Relaxed crystal structures

Sc32CSe8S24 (Fmm2), no spin, relaxed in r2SCAN:
{"group": "Fmm2", "cell": {"a": 15.034, "b": 14.978, "c": 21.248}, "sites": [["C", "4a", 0, 0, 0.0603], ["Sc", "8d", 0.1091, 0, 0.0021], ["Sc", "8d", 0.3856, 0, 0], ["Sc", "16e", 0.1177, 0.2589, -0.0011], ["S", "8c", 0, 0.1421, 0.9903], ["S", "8c", 0, 0.3778, -0.0013], ["Se", "16e", 0.2463, 0.1233, 0.0005], ["Sc", "8c", 0, 0.113, 0.1159], ["Sc", "8c", 0, 0.3732, 0.1164], ["Sc", "16e", 0.2536, 0.1283, 0.1319], ["S", "8d", 0.1426, 0, 0.1344], ["S", "8d", 0.3768, 0, 0.1254], ["S", "16e", 0.1232, 0.2468, 0.1237], ["Sc", "8d", 0.1397, 0, 0.2535], ["Sc", "8d", 0.3668, 0, 0.2515], ["Sc", "16e", 0.1363, 0.2469, 0.2489], ["Se", "8c", 0, 0.1223, 0.249], ["Se", "8c", 0, 0.3725, 0.2467], ["S", "16e", 0.2533, 0.1253, 0.2508], ["Sc", "8c", 0, 0.1233, 0.3808], ["Sc", "8c", 0, 0.3776, 0.3735], ["Sc", "16e", 0.2541, 0.1236, 0.3693], ["S", "8d", 0.1269, 0, 0.3764], ["S", "8d", 0.3769, 0, 0.3755], ["S", "16e", 0.1255, 0.2473, 0.3736]]}

Sc4C3 (I-43d), no spin, relaxed in r2SCAN:
{"group": "I-43d", "cell": {"a": 7.203}, "sites": [["Sc", "16c", 0.0491, 0.0491, 0.0491], ["C", "12a", 0.375, 0, 0.25]]}

Sc4SeS3 (Cmmm), relaxed in LDA:
{"group": "Cmmm", "cell": {"a": 7.327, "b": 10.327, "c": 3.637}, "sites": [["Sc", "4g", 0.2298, 0, 0], ["Sc", "4j", 0, 0.2391, 0.5], ["Se", "2c", 0.5, 0, 0.5], ["S", "2d", 0, 0, 0.5], ["S", "4e", 0.25, 0.25, 0]]}
